Relaxed structures: I41md NbP(101) on Pbcm CaNb2O4(010)

3 cells of NbP(101) on 2 of CaNb2O4(010), with [13-1] along [10-1]; the film is strained by +0.9% and −1.8% in the plane and +0.4% along its normal. The learned potential PET-MAD placed the film on the substrate, for up to three pairs of terminations. DFT then relaxed up to 6 Å on each side of the interface, with the rest of the substrate held and the rest of the film rigid, and the same atoms of each slab alone.

The interface (16 Ca, 56 Nb, 64 O and 24 P atoms), relaxed in r2SCAN+rVV10:
160
Lattice="5.0485 5.8308 0 -5.0485 5.8308 0 0 0 50.4" pbc="T T F"
Ca 0.886 4.374 6.859
Ca 0.886 10.204 6.859
O 0.048 2.904 8.219
O -2.467 4.37 8.204
O 2.581 4.37 8.204
O -5.003 5.837 8.22
O 0.046 5.837 8.22
O 0.048 8.734 8.219
O -2.498 7.284 8.288
O 2.55 7.284 8.288
Nb -0.821 1.455 9.508
Nb 1.739 2.902 9.538
Nb -0.808 4.37 9.499
Nb -3.31 5.838 9.539
Nb 1.738 5.838 9.539
Nb -0.821 7.286 9.508
Nb 1.739 8.733 9.538
Nb -0.808 10.201 9.499
O 0.025 2.923 10.849
O -2.476 4.371 10.808
O 2.572 4.371 10.808
O -2.458 7.286 10.83
O 2.591 7.286 10.83
O 0.025 8.754 10.849
O -5.026 5.822 10.851
O 0.023 5.822 10.851
Ca 0.966 1.458 12.437
Ca 0.966 7.288 12.437
Ca -0.966 4.373 12.523
Ca -0.966 10.204 12.523
O -0.039 2.888 14.116
O -2.561 4.373 14.141
O 2.487 4.373 14.141
O -0.039 5.858 14.116
O 5.01 5.858 14.116
O -0.039 8.719 14.116
O -2.592 7.288 14.184
O 2.457 7.288 14.184
Nb -1.738 2.915 15.45
Nb 0.804 4.373 15.405
Nb -1.738 5.831 15.45
Nb 3.311 5.831 15.45
Nb -1.738 8.746 15.45
Nb 0.804 10.204 15.405
Nb 0.804 1.458 15.494
Nb 0.804 7.288 15.494
O -2.592 4.373 16.716
O 2.457 4.373 16.716
O -0.039 2.942 16.783
O -0.039 5.804 16.783
O 5.01 5.804 16.783
O -2.561 7.288 16.758
O 2.487 7.288 16.758
O -0.039 8.773 16.783
Ca -0.966 1.458 18.377
Ca -0.966 7.288 18.377
Ca 0.966 4.373 18.462
Ca 0.966 10.204 18.462
O 0.039 2.888 20.056
O -2.487 4.373 20.081
O 2.561 4.373 20.081
O -5.01 5.858 20.056
O 0.039 5.858 20.056
O -2.457 7.288 20.123
O 2.592 7.288 20.123
O 0.039 8.719 20.056
Nb -0.804 4.373 21.345
Nb -0.804 10.204 21.345
Nb -0.804 1.458 21.434
Nb 1.738 2.915 21.39
Nb -3.311 5.831 21.39
Nb 1.738 5.831 21.39
Nb -0.804 7.288 21.434
Nb 1.738 8.746 21.39
O 0.039 2.942 22.723
O -2.457 4.373 22.656
O 2.592 4.373 22.656
O -5.01 5.804 22.723
O 0.039 5.804 22.723
O -2.487 7.288 22.698
O 2.561 7.288 22.698
O 0.039 8.773 22.723
Ca 0.966 1.458 24.316
Ca 0.966 7.288 24.316
Ca -0.966 4.373 24.402
Ca -0.966 10.204 24.402
O -0.035 2.907 25.985
O -2.598 4.385 26.011
O 2.477 4.386 26.022
O -0.039 5.86 25.981
O 5.006 5.854 26.006
O -0.04 8.745 26.008
O -2.599 7.305 26.052
O 2.45 7.297 26.053
Nb -1.754 2.937 27.286
Nb 0.804 4.388 27.315
Nb -1.756 5.835 27.287
Nb 3.298 5.84 27.317
Nb 0.795 7.302 27.349
Nb -1.75 8.762 27.316
Nb 0.795 1.468 27.35
Nb 0.795 10.217 27.351
O -2.557 4.382 28.501
O 2.474 4.384 28.504
O -0.081 5.845 28.541
O -0.076 2.932 28.552
O 4.964 5.888 28.577
O -2.544 7.293 28.571
O 2.503 7.316 28.574
O -0.083 8.718 28.587
Ca -0.935 1.666 30.235
Ca -0.915 7.138 30.233
P 4.125 5.41 32.045
P -2.651 5.51 31.986
P 0.812 5.508 31.992
P 0.749 2.289 32.761
P 2.456 8.122 32.759
P -0.921 8.15 32.902
Nb -0.92 4.141 33.305
Nb 2.419 4.105 33.329
Nb 0.786 9.939 33.326
Nb -2.611 6.785 34.122
Nb 0.768 6.787 34.122
Nb 4.126 6.79 34.101
P -2.594 4.524 35.194
P 0.75 4.524 35.194
P -0.921 10.361 35.2
P 0.76 1.369 36.006
P -0.922 7.206 36.016
P 2.445 7.199 36.007
Nb -0.922 3.174 36.539
Nb 2.44 3.181 36.538
Nb 0.765 9.011 36.538
Nb -2.605 5.854 37.346
Nb 0.761 5.854 37.346
Nb 4.127 5.854 37.346
P -2.605 3.577 38.42
P 0.761 3.577 38.42
P -0.922 9.408 38.42
P -4.288 6.204 39.221
P -0.922 6.204 39.221
P 2.444 6.204 39.221
Nb -0.921 2.192 39.717
Nb -2.604 8.023 39.717
Nb 0.762 8.023 39.717
Nb -2.603 4.904 40.603
Nb 0.762 4.904 40.603
Nb 4.128 4.904 40.603
P 0.763 2.577 41.522
P -0.92 8.408 41.522
P 2.446 8.408 41.522
P -4.286 5.329 42.589
P -0.92 5.329 42.589
P 2.445 5.329 42.589
Nb -0.919 1.381 42.888
Nb -2.602 7.211 42.888
Nb 0.764 7.211 42.888
Nb -2.603 3.773 43.568
Nb 0.763 3.773 43.568
Nb -0.92 9.604 43.568

The strained slab of I41md NbP(101) alone (24 Nb and 24 P atoms), relaxed in r2SCAN+rVV10:
48
Lattice="5.0485 5.8308 0 -5.0485 5.8308 0 0 0 25.6" pbc="T T F"
P -2.608 5.661 7.034
P 0.757 5.661 7.034
P 4.123 5.661 7.034
P 0.758 2.402 7.839
P -0.925 8.233 7.839
P 2.44 8.233 7.839
Nb -0.925 4.238 8.283
Nb 2.44 4.238 8.283
Nb 0.757 10.069 8.283
Nb -0.925 1.07 9.116
Nb -2.608 6.901 9.115
Nb 0.757 6.901 9.115
P -2.608 4.606 10.184
P 0.757 4.606 10.184
P -0.925 10.437 10.184
P 0.757 1.45 11.028
P -0.925 7.281 11.028
P 2.44 7.281 11.028
Nb -0.925 3.264 11.552
Nb 2.44 3.264 11.552
Nb 0.757 9.095 11.552
Nb -2.608 5.94 12.352
Nb 0.757 5.94 12.352
Nb 4.123 5.94 12.352
P -2.608 3.663 13.427
P 0.758 3.663 13.427
P -0.925 9.494 13.427
P -4.291 6.29 14.227
P -0.926 6.29 14.227
P 2.44 6.29 14.227
Nb -0.924 2.278 14.724
Nb -2.607 8.109 14.724
Nb 0.759 8.109 14.724
Nb -2.607 4.991 15.61
Nb 0.759 4.991 15.61
Nb 4.124 4.991 15.61
P 0.759 2.664 16.528
P -0.924 8.495 16.528
P 2.442 8.495 16.528
P -4.29 5.416 17.595
P -0.924 5.416 17.595
P 2.442 5.416 17.595
Nb -0.923 1.467 17.895
Nb -2.606 7.298 17.895
Nb 0.76 7.298 17.895
Nb -2.607 3.86 18.575
Nb 0.759 3.86 18.575
Nb -0.924 9.691 18.575

The interface (16 Ca, 56 Nb, 64 O and 24 P atoms), relaxed in r2SCAN+rVV10:
160
Lattice="5.0485 5.8308 0 -5.0485 5.8308 0 0 0 50.4" pbc="T T F"
Ca -0.813 1.464 6.773
Ca -0.813 7.295 6.773
O 0.015 0.055 8.286
O 0.018 2.857 8.289
O -2.473 4.369 8.278
O 2.575 4.369 8.278
O 0.015 5.886 8.286
O -2.452 7.287 8.28
O 2.597 7.287 8.28
O 0.018 8.688 8.289
Nb 1.731 2.927 9.538
Nb -0.809 4.371 9.503
Nb -3.317 5.815 9.536
Nb 1.731 5.815 9.536
Nb 1.731 8.758 9.538
Nb -0.809 10.202 9.503
Nb -0.817 1.456 9.661
Nb -0.817 7.286 9.661
O -2.466 4.372 10.81
O 2.583 4.372 10.81
O 0.043 2.955 10.904
O -5.004 5.791 10.903
O 0.044 5.791 10.903
O -2.516 7.287 10.864
O 2.532 7.287 10.864
O 0.043 8.786 10.904
Ca 0.966 1.458 12.48
Ca 0.966 7.288 12.48
Ca -0.966 4.373 12.566
Ca -0.966 10.204 12.566
O -0.039 2.888 14.16
O -2.561 4.373 14.184
O 2.487 4.373 14.184
O -0.039 5.858 14.16
O 5.01 5.858 14.16
O -2.592 7.288 14.227
O 2.457 7.288 14.227
O -0.039 8.719 14.16
Nb 0.804 4.373 15.449
Nb 0.804 10.204 15.449
Nb 0.804 1.458 15.538
Nb -1.738 2.915 15.493
Nb -1.738 5.831 15.493
Nb 3.311 5.831 15.493
Nb 0.804 7.288 15.538
Nb -1.738 8.746 15.493
O -0.039 2.942 16.827
O -2.592 4.373 16.759
O 2.457 4.373 16.759
O -0.039 5.804 16.827
O 5.01 5.804 16.827
O -2.561 7.288 16.802
O 2.487 7.288 16.802
O -0.039 8.773 16.827
Ca -0.966 1.458 18.42
Ca -0.966 7.288 18.42
Ca 0.966 4.373 18.506
Ca 0.966 10.204 18.506
O 0.039 2.888 20.1
O -2.487 4.373 20.124
O 2.561 4.373 20.124
O -5.01 5.858 20.1
O 0.039 5.858 20.1
O 0.039 8.719 20.1
O -2.457 7.288 20.167
O 2.592 7.288 20.167
Nb 1.738 2.915 21.433
Nb -0.804 4.373 21.389
Nb -3.311 5.831 21.433
Nb 1.738 5.831 21.433
Nb 1.738 8.746 21.433
Nb -0.804 10.204 21.389
Nb -0.804 1.458 21.478
Nb -0.804 7.288 21.478
O -2.457 4.373 22.699
O 2.592 4.373 22.699
O -2.487 7.288 22.742
O 2.561 7.288 22.742
O 0.039 2.942 22.767
O -5.01 5.804 22.767
O 0.039 5.804 22.767
O 0.039 8.773 22.767
Ca 0.966 1.458 24.36
Ca -0.966 4.373 24.446
Ca 0.966 7.288 24.36
Ca -0.966 10.204 24.446
O -0.041 2.89 26.036
O -0.044 5.872 26.021
O 5.007 5.877 26.036
O -0.043 8.724 26.018
O -2.531 4.383 26.072
O 2.517 4.385 26.073
O -2.605 7.301 26.115
O 2.461 7.3 26.111
Nb 0.822 4.383 27.279
Nb 0.822 10.216 27.275
Nb 0.797 1.472 27.437
Nb -1.736 2.912 27.391
Nb -1.743 5.861 27.379
Nb 3.315 5.857 27.387
Nb 0.8 7.301 27.401
Nb -1.742 8.74 27.381
O -0.016 3.016 28.598
O -2.609 4.383 28.594
O 2.442 4.393 28.598
O -0.024 5.796 28.584
O -2.556 7.298 28.594
O 2.477 7.295 28.595
O -0.019 8.81 28.574
O -0.014 11.589 28.606
Ca 0.87 4.626 30.333
Ca 0.835 10.027 30.329
P 0.838 2.509 32.117
P -0.898 8.428 32.069
P 2.574 8.43 32.064
P -0.832 5.216 32.838
P 2.511 5.218 32.839
P -4.21 5.245 32.979
Nb -0.865 1.203 33.404
Nb -2.506 7.031 33.405
Nb 0.838 7.067 33.384
Nb -2.519 3.88 34.199
Nb 0.839 3.885 34.178
Nb -0.85 9.711 34.199
P 0.839 1.625 35.278
P -0.834 7.449 35.271
P 2.511 7.449 35.271
P -0.843 4.294 36.083
P 2.521 4.294 36.083
P 0.839 10.131 36.092
Nb -2.523 6.106 36.615
Nb 0.839 6.1 36.615
Nb 4.201 6.106 36.615
Nb -2.527 2.948 37.422
Nb 0.839 2.948 37.422
Nb -0.844 8.779 37.422
P -4.209 6.502 38.497
P -0.844 6.502 38.497
P 2.522 6.502 38.497
P -0.844 3.298 39.297
P 2.522 3.298 39.297
P 0.839 9.129 39.297
Nb -2.526 5.117 39.794
Nb 0.84 5.117 39.794
Nb 4.206 5.117 39.794
Nb 0.84 1.999 40.68
Nb -0.843 7.83 40.68
Nb 2.523 7.83 40.68
P -4.208 5.503 41.598
P -0.842 5.503 41.598
P 2.523 5.503 41.598
P -0.842 2.424 42.665
P -2.525 8.255 42.665
P 0.841 8.255 42.665
Nb -2.524 4.306 42.965
Nb 0.842 4.306 42.965
Nb -0.841 10.137 42.965
Nb -4.208 6.699 43.645
Nb -0.842 6.699 43.645
Nb 2.524 6.699 43.645

The interface (16 Ca, 56 Nb, 64 O and 24 P atoms), relaxed in r2SCAN+rVV10:
160
Lattice="5.0485 5.8308 0 -5.0485 5.8308 0 0 0 50.4" pbc="T T F"
Ca 0.886 4.374 6.56
Ca 0.886 10.204 6.56
O 0.048 2.904 7.919
O -2.467 4.37 7.904
O 2.581 4.37 7.904
O -5.003 5.837 7.92
O 0.046 5.837 7.92
O 0.048 8.734 7.919
O -2.498 7.284 7.989
O 2.55 7.284 7.989
Nb -0.821 1.455 9.208
Nb 1.739 2.902 9.239
Nb -0.808 4.37 9.2
Nb -3.31 5.838 9.24
Nb 1.738 5.838 9.24
Nb -0.821 7.286 9.208
Nb 1.739 8.733 9.239
Nb -0.808 10.201 9.2
O -2.476 4.371 10.509
O 2.572 4.371 10.509
O -2.458 7.286 10.531
O 2.591 7.286 10.531
O 0.025 2.923 10.55
O -5.026 5.822 10.551
O 0.023 5.822 10.551
O 0.025 8.754 10.55
Ca 0.966 1.458 12.138
Ca 0.966 7.288 12.138
Ca -0.966 4.373 12.223
Ca -0.966 10.204 12.223
O -0.039 2.888 13.817
O -2.561 4.373 13.842
O 2.487 4.373 13.842
O -0.039 5.858 13.817
O 5.01 5.858 13.817
O -0.039 8.719 13.817
O -2.592 7.288 13.884
O 2.457 7.288 13.884
Nb 0.804 4.373 15.106
Nb 0.804 10.204 15.106
Nb 0.804 1.458 15.195
Nb -1.738 2.915 15.15
Nb -1.738 5.831 15.15
Nb 3.311 5.831 15.15
Nb 0.804 7.288 15.195
Nb -1.738 8.746 15.15
O -2.592 4.373 16.416
O 2.457 4.373 16.416
O -0.039 2.942 16.484
O -0.039 5.804 16.484
O 5.01 5.804 16.484
O -2.561 7.288 16.459
O 2.487 7.288 16.459
O -0.039 8.773 16.484
Ca -0.966 1.458 18.077
Ca -0.966 7.288 18.077
Ca 0.966 4.373 18.163
Ca 0.966 10.204 18.163
O 0.039 2.888 19.757
O -2.487 4.373 19.781
O 2.561 4.373 19.781
O -5.01 5.858 19.757
O 0.039 5.858 19.757
O -2.457 7.288 19.824
O 2.592 7.288 19.824
O 0.039 8.719 19.757
Nb -0.804 4.373 21.046
Nb -0.804 10.204 21.046
Nb -0.804 1.458 21.135
Nb 1.738 2.915 21.09
Nb -3.311 5.831 21.09
Nb 1.738 5.831 21.09
Nb -0.804 7.288 21.135
Nb 1.738 8.746 21.09
O 0.039 2.942 22.424
O -2.457 4.373 22.356
O 2.592 4.373 22.356
O -5.01 5.804 22.424
O 0.039 5.804 22.424
O -2.487 7.288 22.399
O 2.561 7.288 22.399
O 0.039 8.773 22.424
Ca 0.966 1.458 24.017
Ca 0.966 7.288 24.017
Ca -0.966 4.373 24.103
Ca -0.966 10.204 24.103
O -0.035 2.91 25.688
O -2.586 4.389 25.712
O 2.467 4.386 25.715
O -0.038 5.856 25.688
O 5.012 5.856 25.697
O 2.454 7.299 25.744
O -0.037 8.746 25.691
O -2.596 7.301 25.751
Nb 0.8 1.47 27.049
Nb -1.751 2.936 26.992
Nb 0.805 4.385 27.027
Nb -1.747 5.837 27
Nb 3.3 5.836 27.001
Nb 0.798 7.302 27.037
Nb -1.75 8.766 27.002
Nb 0.805 10.219 27.035
O -2.562 4.385 28.211
O 2.479 4.389 28.213
O -0.08 2.915 28.266
O -0.07 5.858 28.275
O 4.969 5.868 28.29
O -2.541 7.301 28.285
O 2.493 7.302 28.276
O -0.072 8.742 28.271
Ca -0.863 7.318 29.85
Ca -0.935 1.524 29.851
P 1.747 9.014 31.801
P 0.093 3.311 31.907
P -1.646 9.16 31.921
Nb -1.655 4.948 32.528
Nb 1.739 5.081 32.474
Nb 0.107 10.793 32.519
Nb -1.617 1.976 33.25
Nb -3.3 7.802 33.23
Nb 0.062 7.809 33.247
P 0.061 5.529 34.246
P 3.432 5.526 34.242
P -3.302 5.529 34.261
P 0.073 2.37 35.076
P -1.626 8.201 35.076
P 1.746 8.203 35.084
Nb -1.613 4.179 35.603
Nb 1.747 4.183 35.596
Nb 0.057 10.009 35.602
Nb -3.301 6.849 36.403
Nb 0.062 6.85 36.403
Nb 3.432 6.85 36.402
P -3.302 4.58 37.479
P 0.064 4.58 37.479
P 3.429 4.58 37.479
P 0.064 1.439 38.268
P -1.619 7.27 38.268
P 1.747 7.27 38.268
Nb -1.618 3.233 38.812
Nb 1.748 3.233 38.812
Nb 0.065 9.064 38.812
Nb -3.3 5.933 39.614
Nb 0.065 5.933 39.614
Nb 3.431 5.933 39.614
P 0.064 3.639 40.657
P -1.619 9.47 40.657
P 1.747 9.47 40.657
P 0.066 0.508 41.519
P -1.617 6.338 41.519
P 1.748 6.338 41.519
Nb -1.617 2.349 42.047
Nb 1.748 2.349 42.047
Nb 0.066 8.18 42.047
Nb -3.298 4.926 42.691
Nb 0.068 4.926 42.691
Nb 3.433 4.926 42.691
P 0.057 2.853 43.898
P -1.626 8.684 43.898
P 1.739 8.684 43.898

The strained slab of I41md NbP(101) alone (24 Nb and 24 P atoms), relaxed in r2SCAN+rVV10:
48
Lattice="5.0485 5.8308 0 -5.0485 5.8308 0 0 0 25.6" pbc="T T F"
P 0.057 3.321 6.809
P -1.626 9.152 6.809
P 1.74 9.152 6.809
Nb -1.626 5.052 7.348
Nb 1.74 5.052 7.348
Nb 0.057 10.883 7.348
Nb -1.626 2.022 8.123
Nb 1.74 2.022 8.123
Nb 0.057 7.853 8.123
P -3.309 5.555 9.111
P 0.057 5.555 9.111
P 3.422 5.555 9.111
P 0.057 2.394 9.966
P -1.626 8.224 9.966
P 1.74 8.224 9.966
Nb -1.626 4.199 10.468
Nb 1.74 4.199 10.468
Nb 0.057 10.03 10.468
Nb -3.309 6.864 11.269
Nb 0.057 6.864 11.269
Nb 3.423 6.864 11.269
P -3.309 4.592 12.352
P 0.056 4.592 12.352
P 3.422 4.592 12.352
P 0.056 1.451 13.141
P -1.626 7.282 13.141
P 1.739 7.282 13.141
Nb -1.625 3.245 13.684
Nb 1.741 3.245 13.684
Nb 0.058 9.076 13.684
Nb -3.308 5.945 14.486
Nb 0.058 5.945 14.486
Nb 3.424 5.945 14.486
P 0.056 3.651 15.53
P -1.626 9.482 15.53
P 1.739 9.482 15.53
P 0.058 0.52 16.391
P -1.625 6.35 16.391
P 1.741 6.35 16.391
Nb -1.625 2.361 16.919
Nb 1.741 2.361 16.919
Nb 0.058 8.191 16.919
Nb -3.305 4.938 17.563
Nb 0.061 4.938 17.563
Nb 3.426 4.938 17.563
P 0.049 2.865 18.77
P -1.634 8.696 18.77
P 1.732 8.696 18.77
